Relaxed structures from a DFT study of Mn at the Σ5 (210)[001] symmetric tilt grain boundary in bcc Mo

They can include metastable forms and reference structures, such as a clean host or a free molecule. Learned potentials proposed many of the starting structures, and made any amorphous part.

A periodic cell (MnMo145, net moment 1.4 μB), relaxed in r2SCAN with the first 21 atoms held:
146
Lattice="12.6031 0 0 0 7.0453 0 0 0 26.1918" pbc="T T T"
Mo 9.452 1.679 0
Mo 4.401 1.765 0.131
Mo 6.965 1.769 0.29
Mo 2.405 4.184 1.033
Mo 5.536 4.225 1.046
Mo 8.645 4.182 1.039
Mo 11.814 4.15 1.012
Mo 0.781 6.439 1.406
Mo 10.29 6.401 1.434
Mo 7.126 6.347 1.508
Mo 3.927 6.376 1.476
Mo 11.779 6.347 24.684
Mo 2.375 6.376 24.716
Mo 5.52 6.439 24.786
Mo 8.614 6.401 24.758
Mo 0.765 4.225 25.146
Mo 3.897 4.184 25.158
Mo 7.091 4.15 25.18
Mo 10.26 4.182 25.152
Mo 11.94 1.769 25.902
Mo 1.901 1.765 26.061
Mo 11.817 1.411 2.282
Mo 2.429 1.398 2.372
Mo 5.534 1.376 2.486
Mo 8.665 1.382 2.457
Mo 0.813 3.51 3.03
Mo 10.241 3.513 3.046
Mo 3.978 3.519 3.07
Mo 7.096 3.514 3.094
Mo 2.381 5.645 3.702
Mo 8.683 5.638 3.737
Mo 11.835 5.648 3.671
Mo 5.531 5.639 3.752
Mo 0.802 0.668 4.407
Mo 10.265 0.671 4.435
Mo 3.951 0.675 4.456
Mo 7.108 0.673 4.472
Mo 2.376 2.805 5.145
Mo 11.83 2.804 5.121
Mo 5.53 2.812 5.202
Mo 8.679 2.806 5.185
Mo 0.803 4.904 5.821
Mo 10.255 4.904 5.834
Mo 3.956 4.91 5.851
Mo 7.106 4.916 5.876
Mo 2.376 7.007 6.541
Mo 11.828 7.009 6.524
Mo 5.528 7.015 6.597
Mo 8.682 7.011 6.585
Mo 0.8 2.056 7.234
Mo 3.95 2.073 7.281
Mo 7.103 2.08 7.29
Mo 10.255 2.071 7.268
Mo 2.377 4.166 7.93
Mo 11.828 4.165 7.916
Mo 5.526 4.184 7.996
Mo 8.683 4.181 7.982
Mo 0.798 6.304 8.643
Mo 3.96 6.314 8.68
Mo 7.104 6.32 8.711
Mo 10.246 6.314 8.665
Mo 2.369 1.321 9.396
Mo 5.531 1.343 9.443
Mo 8.672 1.345 9.428
Mo 11.829 1.324 9.386
Mo 0.794 3.431 9.986
Mo 10.277 3.471 10.047
Mo 3.92 3.473 10.058
Mo 7.1 3.495 10.07
Mo 11.838 5.588 10.64
Mo 2.356 5.583 10.651
Mo 5.471 5.603 10.816
Mo 8.747 5.608 10.787
Mo 10.255 0.627 11.647
Mo 3.933 0.617 11.662
Mo 7.088 0.595 11.695
Mo 2.331 2.713 12.056
Mo 11.852 2.709 12.055
Mo 5.498 2.88 12.074
Mo 8.692 2.879 12.068
Mo 0.785 0.355 12.318
Mn 0.772 4.835 12.479
Mo 3.128 5.282 13.102
Mo 10.997 5.274 13.076
Mo 5.73 5.302 13.339
Mo 8.38 5.303 13.296
Mo 3.975 2.889 14.129
Mo 7.082 2.865 14.135
Mo 10.19 2.89 14.125
Mo 0.785 2.982 14.128
Mo 2.37 0.72 14.571
Mo 5.504 0.722 14.6
Mo 8.658 0.71 14.587
Mo 11.793 0.717 14.56
Mo 0.776 5.731 15.157
Mo 3.954 5.7 15.502
Mo 10.198 5.695 15.48
Mo 7.08 5.696 15.576
Mo 2.365 3.593 16.114
Mo 11.794 3.59 16.11
Mo 5.517 3.56 16.178
Mo 8.635 3.557 16.17
Mo 0.776 1.43 16.739
Mo 3.928 1.435 16.815
Mo 7.075 1.432 16.839
Mo 10.226 1.431 16.803
Mo 2.335 6.398 17.483
Mo 8.655 6.387 17.549
Mo 11.819 6.396 17.474
Mo 5.499 6.387 17.557
Mo 0.777 4.274 18.163
Mo 3.926 4.263 18.249
Mo 10.229 4.262 18.232
Mo 7.076 4.246 18.295
Mo 8.65 2.138 18.946
Mo 11.801 2.149 18.898
Mo 2.35 2.152 18.905
Mo 5.496 2.139 18.954
Mo 0.777 0.037 19.584
Mo 3.92 0.033 19.647
Mo 10.228 0.032 19.629
Mo 7.072 0.03 19.679
Mo 2.348 4.975 20.329
Mo 11.805 4.974 20.316
Mo 5.497 4.962 20.378
Mo 8.652 4.963 20.366
Mo 0.772 2.868 20.979
Mo 3.919 2.859 21.041
Mo 10.224 2.86 21.015
Mo 7.07 2.854 21.08
Mo 2.35 0.721 21.735
Mo 11.801 0.719 21.718
Mo 5.497 0.716 21.785
Mo 8.638 0.713 21.768
Mo 0.774 5.676 22.44
Mo 3.921 5.681 22.487
Mo 7.07 5.684 22.527
Mo 10.225 5.674 22.466
Mo 8.665 3.544 23.145
Mo 11.816 3.545 23.095
Mo 2.328 3.553 23.113
Mo 5.49 3.542 23.159
Mo 0.768 1.401 23.702
Mo 10.243 1.409 23.735
Mo 3.868 1.419 23.815
Mo 7.082 1.43 23.914

A periodic cell (MnMo145, net moment 1.4 μB), relaxed in r2SCAN with the first 21 atoms held:
146
Lattice="12.6031 0 0 0 7.0453 0 0 0 26.1918" pbc="T T T"
Mo 9.452 1.679 0
Mo 4.401 1.765 0.131
Mo 6.965 1.769 0.29
Mo 2.405 4.184 1.033
Mo 5.536 4.225 1.046
Mo 8.645 4.182 1.039
Mo 11.814 4.15 1.012
Mo 0.781 6.439 1.406
Mo 10.29 6.401 1.434
Mo 7.126 6.347 1.508
Mo 3.927 6.376 1.476
Mo 11.779 6.347 24.684
Mo 2.375 6.376 24.716
Mo 5.52 6.439 24.786
Mo 8.614 6.401 24.758
Mo 0.765 4.225 25.146
Mo 3.897 4.184 25.158
Mo 7.091 4.15 25.18
Mo 10.26 4.182 25.152
Mo 11.94 1.769 25.902
Mo 1.901 1.765 26.061
Mo 11.822 1.411 2.281
Mo 2.426 1.398 2.375
Mo 5.529 1.378 2.487
Mo 8.662 1.383 2.455
Mo 0.814 3.513 3.034
Mo 10.243 3.512 3.043
Mo 3.974 3.523 3.077
Mo 7.092 3.513 3.088
Mo 2.378 5.65 3.716
Mo 8.682 5.635 3.724
Mo 11.837 5.65 3.671
Mo 5.527 5.64 3.753
Mo 0.803 0.676 4.418
Mo 10.267 0.665 4.425
Mo 3.945 0.676 4.457
Mo 7.102 0.675 4.47
Mo 11.832 2.804 5.122
Mo 2.376 2.809 5.158
Mo 5.521 2.814 5.203
Mo 8.68 2.805 5.171
Mo 0.806 4.905 5.827
Mo 10.258 4.905 5.83
Mo 3.948 4.918 5.866
Mo 7.099 4.913 5.862
Mo 11.837 7.009 6.523
Mo 2.373 7.015 6.57
Mo 5.518 7.017 6.596
Mo 8.68 7.009 6.558
Mo 10.256 2.056 7.241
Mo 0.8 2.072 7.26
Mo 3.944 2.083 7.282
Mo 7.098 2.074 7.287
Mo 8.676 4.167 7.941
Mo 11.831 4.165 7.917
Mo 2.37 4.183 7.972
Mo 5.524 4.185 7.995
Mo 10.251 6.305 8.65
Mo 0.806 6.313 8.66
Mo 3.946 6.321 8.705
Mo 7.088 6.319 8.685
Mo 2.375 1.343 9.423
Mo 5.513 1.348 9.441
Mo 8.675 1.325 9.406
Mo 11.823 1.323 9.386
Mo 10.249 3.431 9.991
Mo 0.767 3.47 10.041
Mo 3.941 3.495 10.064
Mo 7.121 3.476 10.062
Mo 11.81 5.585 10.641
Mo 8.687 5.587 10.656
Mo 2.3 5.606 10.789
Mo 5.577 5.609 10.81
Mo 0.78 0.627 11.646
Mo 3.943 0.596 11.691
Mo 7.103 0.622 11.667
Mo 8.704 2.715 12.062
Mo 11.789 2.712 12.055
Mo 2.345 2.88 12.065
Mo 5.537 2.885 12.073
Mo 10.248 0.357 12.316
Mn 10.261 4.838 12.481
Mo 0.027 5.286 13.079
Mo 7.895 5.278 13.102
Mo 2.637 5.302 13.302
Mo 5.288 5.309 13.329
Mo 0.836 2.893 14.122
Mo 3.944 2.866 14.133
Mo 7.049 2.891 14.131
Mo 10.24 2.983 14.131
Mo 2.362 0.714 14.581
Mo 5.518 0.719 14.598
Mo 8.652 0.721 14.574
Mo 11.831 0.72 14.56
Mo 10.243 5.731 15.159
Mo 0.821 5.698 15.483
Mo 7.067 5.699 15.501
Mo 3.943 5.697 15.573
Mo 8.651 3.59 16.122
Mo 11.824 3.593 16.109
Mo 2.379 3.56 16.165
Mo 5.498 3.559 16.178
Mo 10.234 1.43 16.746
Mo 0.785 1.435 16.797
Mo 3.938 1.433 16.834
Mo 7.087 1.433 16.82
Mo 2.358 6.39 17.54
Mo 8.677 6.396 17.491
Mo 11.793 6.399 17.473
Mo 5.519 6.387 17.557
Mo 0.782 4.263 18.227
Mo 10.235 4.275 18.169
Mo 3.941 4.247 18.286
Mo 7.091 4.262 18.257
Mo 2.357 2.14 18.936
Mo 8.656 2.15 18.914
Mo 11.805 2.152 18.896
Mo 5.515 2.139 18.955
Mo 0.773 0.034 19.619
Mo 10.225 0.036 19.593
Mo 3.94 0.03 19.663
Mo 7.092 0.034 19.664
Mo 8.659 4.971 20.341
Mo 11.8 4.975 20.316
Mo 2.355 4.969 20.354
Mo 5.515 4.963 20.378
Mo 0.772 2.862 20.998
Mo 10.225 2.867 20.995
Mo 3.931 2.856 21.058
Mo 7.082 2.859 21.064
Mo 11.798 0.719 21.718
Mo 2.359 0.716 21.75
Mo 5.509 0.716 21.785
Mo 8.647 0.719 21.752
Mo 0.774 5.673 22.451
Mo 3.933 5.68 22.497
Mo 7.081 5.689 22.518
Mo 10.225 5.678 22.456
Mo 2.331 3.548 23.124
Mo 8.669 3.55 23.133
Mo 11.813 3.546 23.094
Mo 5.498 3.543 23.159
Mo 0.768 1.4 23.706
Mo 10.242 1.411 23.731
Mo 3.875 1.417 23.822
Mo 7.091 1.433 23.91

A periodic cell (MnMo145, net moment 1.5 μB), relaxed in r2SCAN with the first 21 atoms held:
146
Lattice="12.6031 0 0 0 7.0453 0 0 0 26.1918" pbc="T T T"
Mo 9.452 1.679 0
Mo 4.401 1.765 0.131
Mo 6.965 1.769 0.29
Mo 2.405 4.184 1.033
Mo 5.536 4.225 1.046
Mo 8.645 4.182 1.039
Mo 11.814 4.15 1.012
Mo 0.781 6.439 1.406
Mo 10.29 6.401 1.434
Mo 7.126 6.347 1.508
Mo 3.927 6.376 1.476
Mo 11.779 6.347 24.684
Mo 2.375 6.376 24.716
Mo 5.52 6.439 24.786
Mo 8.614 6.401 24.758
Mo 0.765 4.225 25.146
Mo 3.897 4.184 25.158
Mo 7.091 4.15 25.18
Mo 10.26 4.182 25.152
Mo 11.94 1.769 25.902
Mo 1.901 1.765 26.061
Mo 11.818 1.412 2.285
Mo 2.422 1.398 2.37
Mo 5.533 1.376 2.484
Mo 8.669 1.385 2.458
Mo 0.808 3.513 3.033
Mo 3.974 3.519 3.067
Mo 7.098 3.513 3.088
Mo 10.243 3.519 3.055
Mo 2.373 5.645 3.702
Mo 5.531 5.636 3.739
Mo 8.685 5.641 3.738
Mo 11.831 5.653 3.686
Mo 0.795 0.676 4.418
Mo 3.945 0.669 4.442
Mo 10.265 0.672 4.44
Mo 7.109 0.674 4.471
Mo 2.37 2.805 5.141
Mo 11.826 2.808 5.137
Mo 5.526 2.809 5.189
Mo 8.684 2.81 5.186
Mo 0.793 4.906 5.825
Mo 3.947 4.912 5.846
Mo 7.111 4.912 5.863
Mo 10.257 4.912 5.851
Mo 2.361 7.01 6.541
Mo 5.529 7.01 6.568
Mo 8.688 7.015 6.589
Mo 11.824 7.016 6.551
Mo 0.793 2.073 7.26
Mo 3.944 2.058 7.252
Mo 7.105 2.073 7.287
Mo 10.255 2.08 7.273
Mo 2.366 4.167 7.926
Mo 5.528 4.168 7.951
Mo 8.679 4.184 7.987
Mo 11.828 4.181 7.959
Mo 0.785 6.315 8.657
Mo 3.946 6.309 8.661
Mo 7.112 6.317 8.687
Mo 10.253 6.318 8.695
Mo 2.369 1.327 9.395
Mo 5.52 1.325 9.413
Mo 8.682 1.343 9.437
Mo 11.818 1.344 9.412
Mo 3.94 3.434 9.999
Mo 0.818 3.471 10.041
Mo 7.071 3.475 10.062
Mo 10.249 3.492 10.055
Mo 2.376 5.589 10.642
Mo 5.506 5.585 10.663
Mo 8.627 5.602 10.812
Mo 11.892 5.61 10.777
Mo 0.794 0.632 11.644
Mo 7.078 0.619 11.669
Mo 10.233 0.598 11.685
Mo 2.391 2.714 12.058
Mo 5.479 2.72 12.063
Mo 8.649 2.884 12.074
Mo 11.835 2.883 12.061
Mo 3.928 0.36 12.315
Mn 3.908 4.84 12.49
Mo 1.527 5.284 13.072
Mo 6.262 5.291 13.117
Mo 8.86 5.311 13.338
Mo 11.514 5.309 13.283
Mo 0.731 2.897 14.121
Mo 7.12 2.894 14.129
Mo 10.226 2.869 14.131
Mo 3.931 2.982 14.135
Mo 2.334 0.721 14.56
Mo 5.513 0.726 14.581
Mo 8.643 0.723 14.594
Mo 11.805 0.711 14.576
Mo 3.921 5.733 15.166
Mo 0.74 5.697 15.476
Mo 7.093 5.701 15.51
Mo 10.223 5.698 15.568
Mo 2.338 3.591 16.114
Mo 5.507 3.593 16.127
Mo 8.659 3.563 16.174
Mo 11.781 3.56 16.16
Mo 0.772 1.435 16.795
Mo 3.923 1.429 16.755
Mo 7.068 1.436 16.821
Mo 10.218 1.434 16.824
Mo 2.365 6.398 17.478
Mo 5.478 6.398 17.499
Mo 11.803 6.391 17.534
Mo 8.639 6.39 17.552
Mo 0.777 4.264 18.225
Mo 3.924 4.274 18.18
Mo 10.219 4.248 18.275
Mo 7.065 4.263 18.26
Mo 8.635 2.141 18.947
Mo 11.799 2.14 18.93
Mo 2.351 2.152 18.903
Mo 5.493 2.152 18.921
Mo 0.785 0.035 19.62
Mo 3.927 0.037 19.609
Mo 10.212 0.031 19.647
Mo 7.055 0.036 19.664
Mo 2.355 4.975 20.328
Mo 11.802 4.97 20.342
Mo 5.491 4.97 20.351
Mo 8.636 4.966 20.368
Mo 0.774 2.864 20.997
Mo 3.921 2.866 21.02
Mo 10.214 2.858 21.033
Mo 7.061 2.86 21.064
Mo 2.357 0.722 21.734
Mo 11.796 0.715 21.734
Mo 5.492 0.722 21.768
Mo 8.629 0.715 21.77
Mo 0.778 5.675 22.451
Mo 3.924 5.686 22.476
Mo 7.062 5.689 22.517
Mo 10.216 5.674 22.476
Mo 5.487 3.55 23.144
Mo 8.658 3.544 23.145
Mo 11.814 3.543 23.105
Mo 2.332 3.555 23.112
Mo 0.771 1.401 23.705
Mo 10.238 1.409 23.74
Mo 3.872 1.421 23.813
Mo 7.074 1.435 23.91

A periodic cell (MnMo145, net moment 2.5 μB), relaxed in r2SCAN with the first 21 atoms held:
146
Lattice="12.6031 0 0 0 7.0453 0 0 0 26.1918" pbc="T T T"
Mo 9.452 1.679 0
Mo 4.401 1.765 0.131
Mo 6.965 1.769 0.29
Mo 2.405 4.184 1.033
Mo 5.536 4.225 1.046
Mo 8.645 4.182 1.039
Mo 11.814 4.15 1.012
Mo 0.781 6.439 1.406
Mo 10.29 6.401 1.434
Mo 7.126 6.347 1.508
Mo 3.927 6.376 1.476
Mo 11.779 6.347 24.684
Mo 2.375 6.376 24.716
Mo 5.52 6.439 24.786
Mo 8.614 6.401 24.758
Mo 0.765 4.225 25.146
Mo 3.897 4.184 25.158
Mo 7.091 4.15 25.18
Mo 10.26 4.182 25.152
Mo 11.94 1.769 25.902
Mo 1.901 1.765 26.061
Mo 11.82 1.418 2.277
Mo 2.432 1.409 2.373
Mo 5.534 1.387 2.488
Mo 8.663 1.393 2.457
Mo 0.816 3.526 3.029
Mo 10.243 3.526 3.043
Mo 3.979 3.536 3.075
Mo 7.097 3.529 3.095
Mo 2.385 5.663 3.703
Mo 8.685 5.654 3.728
Mo 11.839 5.665 3.666
Mo 5.534 5.656 3.752
Mo 0.806 0.693 4.405
Mo 10.268 0.689 4.425
Mo 3.953 0.696 4.455
Mo 7.107 0.695 4.474
Mo 2.383 2.833 5.145
Mo 11.834 2.829 5.112
Mo 5.531 2.836 5.207
Mo 8.68 2.832 5.179
Mo 0.809 4.935 5.815
Mo 10.258 4.933 5.826
Mo 3.959 4.941 5.858
Mo 7.107 4.942 5.874
Mo 2.385 -0.001 6.541
Mo 11.834 0 6.512
Mo 5.532 0.003 6.606
Mo 8.683 7.043 6.568
Mo 0.807 2.105 7.235
Mo 3.958 2.11 7.282
Mo 7.104 2.11 7.295
Mo 10.258 2.104 7.251
Mo 2.385 4.214 7.934
Mo 11.835 4.21 7.9
Mo 5.534 4.211 8.01
Mo 8.683 4.215 7.964
Mo 0.808 6.352 8.632
Mo 10.252 6.35 8.648
Mo 3.968 6.356 8.687
Mo 7.103 6.355 8.704
Mo 2.384 1.391 9.379
Mo 8.677 1.387 9.401
Mo 11.831 1.393 9.354
Mo 5.533 1.381 9.486
Mo 0.789 3.516 10.009
Mo 10.274 3.512 10.028
Mo 3.941 3.515 10.066
Mo 7.11 3.519 10.082
Mo 11.833 5.66 10.609
Mo 2.365 5.644 10.654
Mo 8.724 5.635 10.72
Mo 5.524 5.603 10.85
Mo 0.823 0.699 11.597
Mo 10.223 0.676 11.622
Mo 3.995 0.602 11.689
Mo 7.065 0.579 11.716
Mn 5.513 2.788 12.049
Mo 11.834 2.826 12.05
Mo 2.351 2.853 12.053
Mo 8.696 2.854 12.06
Mo 0.634 5.284 12.812
Mo 10.671 5.288 12.949
Mo 3.117 5.348 13.119
Mo 8.172 5.278 13.218
Mo 5.612 5.162 13.4
Mo 3.961 2.836 14.123
Mo 7.065 2.806 14.125
Mo 0.797 2.901 14.103
Mo 10.196 2.871 14.123
Mo 11.82 0.609 14.498
Mo 2.32 0.66 14.522
Mo 5.484 0.709 14.562
Mo 8.672 0.68 14.556
Mo 0.79 5.632 15.377
Mo 10.168 5.642 15.455
Mo 3.947 5.655 15.541
Mo 7.059 5.663 15.555
Mo 2.368 3.519 16.125
Mo 11.79 3.524 16.117
Mo 5.504 3.503 16.169
Mo 8.618 3.511 16.152
Mo 0.765 1.385 16.754
Mo 3.92 1.389 16.81
Mo 7.069 1.389 16.826
Mo 10.221 1.386 16.786
Mo 2.336 6.356 17.511
Mo 8.649 6.35 17.532
Mo 11.797 6.354 17.492
Mo 5.496 6.35 17.551
Mo 0.769 4.217 18.201
Mo 10.22 4.216 18.226
Mo 3.922 4.213 18.258
Mo 7.069 4.21 18.279
Mo 2.343 2.112 18.912
Mo 8.643 2.105 18.934
Mo 11.793 2.112 18.902
Mo 5.494 2.103 18.952
Mo 0.768 0.002 19.6
Mo 10.218 0 19.622
Mo 3.918 0.001 19.653
Mo 7.07 0 19.676
Mo 2.344 4.943 20.34
Mo 11.796 4.942 20.321
Mo 5.496 4.935 20.373
Mo 8.647 4.936 20.36
Mo 0.766 2.836 20.991
Mo 3.917 2.833 21.048
Mo 10.219 2.833 21.014
Mo 7.067 2.831 21.077
Mo 2.349 0.697 21.74
Mo 11.796 0.696 21.72
Mo 5.496 0.693 21.784
Mo 8.636 0.692 21.764
Mo 0.77 5.656 22.444
Mo 3.921 5.663 22.49
Mo 7.068 5.668 22.526
Mo 10.219 5.657 22.463
Mo 2.326 3.535 23.12
Mo 8.662 3.529 23.145
Mo 11.811 3.529 23.098
Mo 5.489 3.526 23.161
Mo 0.766 1.387 23.707
Mo 10.239 1.396 23.737
Mo 3.869 1.407 23.818
Mo 7.079 1.422 23.915

A periodic cell (MnMo145, net moment 2.5 μB), relaxed in r2SCAN with the first 21 atoms held:
146
Lattice="12.6031 0 0 0 7.0453 0 0 0 26.1918" pbc="T T T"
Mo 9.452 1.679 0
Mo 4.401 1.765 0.131
Mo 6.965 1.769 0.29
Mo 2.405 4.184 1.033
Mo 5.536 4.225 1.046
Mo 8.645 4.182 1.039
Mo 11.814 4.15 1.012
Mo 0.781 6.439 1.406
Mo 10.29 6.401 1.434
Mo 7.126 6.347 1.508
Mo 3.927 6.376 1.476
Mo 11.779 6.347 24.684
Mo 2.375 6.376 24.716
Mo 5.52 6.439 24.786
Mo 8.614 6.401 24.758
Mo 0.765 4.225 25.146
Mo 3.897 4.184 25.158
Mo 7.091 4.15 25.18
Mo 10.26 4.182 25.152
Mo 11.94 1.769 25.902
Mo 1.901 1.765 26.061
Mo 11.819 1.422 2.281
Mo 2.432 1.409 2.37
Mo 5.536 1.389 2.488
Mo 8.665 1.395 2.456
Mo 0.816 3.528 3.029
Mo 10.244 3.529 3.046
Mo 3.98 3.537 3.071
Mo 7.099 3.531 3.095
Mo 2.384 5.665 3.702
Mo 5.535 5.657 3.748
Mo 8.686 5.657 3.732
Mo 11.839 5.668 3.666
Mo 0.805 0.697 4.404
Mo 10.268 0.693 4.429
Mo 3.954 0.7 4.452
Mo 7.11 0.697 4.474
Mo 2.383 2.835 5.139
Mo 11.834 2.834 5.117
Mo 5.535 2.841 5.206
Mo 8.683 2.833 5.18
Mo 0.809 4.939 5.814
Mo 3.961 4.946 5.85
Mo 10.259 4.936 5.833
Mo 7.111 4.944 5.874
Mo 2.385 0.007 6.538
Mo 11.834 0.001 6.513
Mo 5.536 0.005 6.594
Mo 8.686 0.005 6.58
Mo 0.807 2.108 7.234
Mo 3.958 2.117 7.276
Mo 7.11 2.115 7.297
Mo 10.256 2.106 7.259
Mo 2.385 4.218 7.925
Mo 11.835 4.215 7.906
Mo 5.54 4.224 7.997
Mo 8.686 4.215 7.975
Mo 0.806 6.356 8.63
Mo 3.969 6.362 8.675
Mo 7.112 6.359 8.705
Mo 10.252 6.354 8.656
Mo 2.384 1.399 9.377
Mo 5.539 1.386 9.442
Mo 8.684 1.394 9.446
Mo 11.833 1.396 9.352
Mo 0.792 3.522 10.007
Mo 10.273 3.512 10.035
Mo 3.942 3.526 10.057
Mo 7.12 3.531 10.081
Mo 2.363 5.659 10.641
Mo 11.833 5.659 10.618
Mo 8.738 5.627 10.747
Mo 5.536 5.632 10.826
Mo 10.243 0.64 11.63
Mo 0.828 0.707 11.595
Mo 7.095 0.589 11.719
Mo 3.996 0.655 11.663
Mn 8.705 2.759 12.031
Mo 11.819 2.815 12.044
Mo 2.34 2.88 12.056
Mo 5.516 2.898 12.079
Mo 0.661 5.293 12.803
Mo 10.702 5.278 12.985
Mo 3.151 5.39 13.092
Mo 8.197 5.157 13.225
Mo 5.637 5.28 13.386
Mo 7.055 2.797 14.131
Mo 0.775 2.912 14.099
Mo 3.95 2.881 14.127
Mo 10.179 2.851 14.113
Mo 11.803 0.624 14.492
Mo 2.297 0.658 14.525
Mo 8.66 0.678 14.527
Mo 5.459 0.71 14.592
Mo 0.768 5.637 15.37
Mo 10.152 5.646 15.461
Mo 3.927 5.665 15.547
Mo 7.067 5.671 15.551
Mo 2.346 3.531 16.132
Mo 8.611 3.507 16.145
Mo 11.767 3.525 16.105
Mo 5.497 3.527 16.178
Mo 0.752 1.391 16.75
Mo 3.905 1.403 16.814
Mo 7.06 1.397 16.83
Mo 10.207 1.389 16.781
Mo 2.324 6.365 17.515
Mo 8.637 6.355 17.53
Mo 11.786 6.359 17.489
Mo 5.486 6.358 17.554
Mo 0.757 4.223 18.199
Mo 10.209 4.218 18.221
Mo 3.91 4.223 18.264
Mo 7.062 4.217 18.28
Mo 2.333 2.12 18.916
Mo 8.634 2.109 18.934
Mo 11.784 2.118 18.897
Mo 5.485 2.111 18.952
Mo 0.76 0.007 19.599
Mo 10.209 0.004 19.622
Mo 3.91 0.008 19.652
Mo 7.062 0.005 19.676
Mo 2.336 4.948 20.339
Mo 11.789 4.947 20.321
Mo 5.489 4.941 20.375
Mo 8.639 4.941 20.358
Mo 0.76 2.841 20.99
Mo 3.91 2.837 21.049
Mo 10.212 2.838 21.013
Mo 7.061 2.836 21.077
Mo 2.343 0.701 21.74
Mo 11.79 0.699 21.719
Mo 5.49 0.698 21.784
Mo 8.63 0.696 21.763
Mo 0.765 5.659 22.444
Mo 3.916 5.667 22.489
Mo 7.064 5.671 22.526
Mo 10.215 5.66 22.463
Mo 2.323 3.538 23.119
Mo 8.66 3.531 23.144
Mo 11.807 3.531 23.097
Mo 5.486 3.529 23.16
Mo 0.763 1.389 23.707
Mo 10.236 1.398 23.736
Mo 3.867 1.41 23.819
Mo 7.078 1.424 23.915

A periodic cell (MnMo145, net moment 2.8 μB), relaxed in r2SCAN with the first 21 atoms held:
146
Lattice="12.6031 0 0 0 7.0453 0 0 0 26.1918" pbc="T T T"
Mo 9.452 1.679 0
Mo 4.401 1.765 0.131
Mo 6.965 1.769 0.29
Mo 2.405 4.184 1.033
Mo 5.536 4.225 1.046
Mo 8.645 4.182 1.039
Mo 11.814 4.15 1.012
Mo 0.781 6.439 1.406
Mo 10.29 6.401 1.434
Mo 7.126 6.347 1.508
Mo 3.927 6.376 1.476
Mo 11.779 6.347 24.684
Mo 2.375 6.376 24.716
Mo 5.52 6.439 24.786
Mo 8.614 6.401 24.758
Mo 0.765 4.225 25.146
Mo 3.897 4.184 25.158
Mo 7.091 4.15 25.18
Mo 10.26 4.182 25.152
Mo 11.94 1.769 25.902
Mo 1.901 1.765 26.061
Mo 11.82 1.419 2.281
Mo 2.43 1.406 2.371
Mo 5.532 1.388 2.488
Mo 8.662 1.391 2.455
Mo 0.813 3.523 3.03
Mo 10.243 3.523 3.044
Mo 3.976 3.535 3.071
Mo 7.095 3.527 3.09
Mo 2.379 5.662 3.708
Mo 5.531 5.654 3.745
Mo 8.685 5.652 3.731
Mo 11.837 5.662 3.666
Mo 0.801 0.69 4.409
Mo 3.948 0.693 4.45
Mo 10.268 0.685 4.427
Mo 7.106 0.692 4.468
Mo 2.375 2.826 5.145
Mo 11.831 2.829 5.124
Mo 5.527 2.837 5.202
Mo 8.682 2.825 5.176
Mo 0.803 4.928 5.815
Mo 10.258 4.927 5.827
Mo 3.952 4.938 5.852
Mo 7.105 4.938 5.865
Mo 2.377 7.043 6.544
Mo 11.832 7.038 6.517
Mo 5.526 7.042 6.59
Mo 8.682 7.041 6.566
Mo 0.798 2.099 7.239
Mo 3.947 2.106 7.277
Mo 7.104 2.107 7.288
Mo 10.258 2.096 7.252
Mo 2.377 4.209 7.933
Mo 11.831 4.212 7.94
Mo 5.529 4.216 7.992
Mo 8.681 4.209 7.955
Mo 0.811 6.35 8.624
Mo 10.24 6.349 8.638
Mo 3.958 6.348 8.681
Mo 7.097 6.348 8.692
Mo 11.827 1.341 9.395
Mo 2.374 1.385 9.38
Mo 5.526 1.375 9.435
Mo 8.676 1.382 9.397
Mo 0.781 3.503 10.007
Mo 10.268 3.496 10.019
Mo 3.932 3.518 10.054
Mo 7.11 3.52 10.066
Mn 11.817 5.642 10.571
Mo 2.317 5.648 10.654
Mo 8.751 5.644 10.694
Mo 5.521 5.624 10.831
Mo 0.82 0.698 11.639
Mo 3.978 0.635 11.663
Mo 7.072 0.618 11.679
Mo 10.216 0.679 11.663
Mo 2.332 2.872 12.05
Mo 11.827 2.854 12.045
Mo 5.512 2.893 12.08
Mo 8.707 2.87 12.058
Mo 0.575 5.309 12.814
Mo 10.608 5.305 12.899
Mo 3.054 5.363 13.125
Mo 8.124 5.322 13.183
Mo 5.569 5.273 13.389
Mo 7.068 2.837 14.133
Mo 0.8 2.93 14.1
Mo 3.954 2.859 14.128
Mo 10.208 2.906 14.116
Mo 11.816 0.629 14.492
Mo 2.312 0.665 14.523
Mo 8.688 0.674 14.546
Mo 5.493 0.703 14.599
Mo 0.795 5.644 15.377
Mo 10.184 5.647 15.429
Mo 3.939 5.663 15.551
Mo 7.07 5.665 15.566
Mo 2.366 3.527 16.139
Mo 11.797 3.533 16.121
Mo 5.505 3.524 16.181
Mo 8.629 3.52 16.155
Mo 0.769 1.392 16.754
Mo 3.923 1.399 16.818
Mo 7.073 1.397 16.831
Mo 10.223 1.391 16.778
Mo 2.339 6.365 17.515
Mo 8.655 6.359 17.532
Mo 11.8 6.363 17.493
Mo 5.5 6.356 17.559
Mo 0.773 4.226 18.204
Mo 10.224 4.225 18.221
Mo 3.925 4.222 18.268
Mo 7.075 4.217 18.286
Mo 2.346 2.118 18.917
Mo 8.647 2.112 18.934
Mo 11.796 2.119 18.902
Mo 5.498 2.11 18.955
Mo 0.77 0.009 19.601
Mo 10.221 0.007 19.619
Mo 3.921 0.008 19.657
Mo 7.075 0.006 19.677
Mo 2.347 4.949 20.343
Mo 11.798 4.949 20.323
Mo 5.499 4.94 20.378
Mo 8.65 4.942 20.36
Mo 0.768 2.841 20.991
Mo 10.22 2.839 21.012
Mo 3.919 2.838 21.052
Mo 7.07 2.835 21.078
Mo 2.351 0.701 21.742
Mo 11.797 0.701 21.721
Mo 5.498 0.698 21.786
Mo 8.638 0.697 21.764
Mo 0.771 5.66 22.445
Mo 3.922 5.667 22.493
Mo 7.071 5.672 22.526
Mo 10.221 5.661 22.464
Mo 2.327 3.538 23.121
Mo 8.664 3.533 23.144
Mo 11.812 3.532 23.099
Mo 5.491 3.529 23.162
Mo 0.766 1.389 23.708
Mo 10.24 1.399 23.736
Mo 3.869 1.41 23.82
Mo 7.082 1.424 23.916
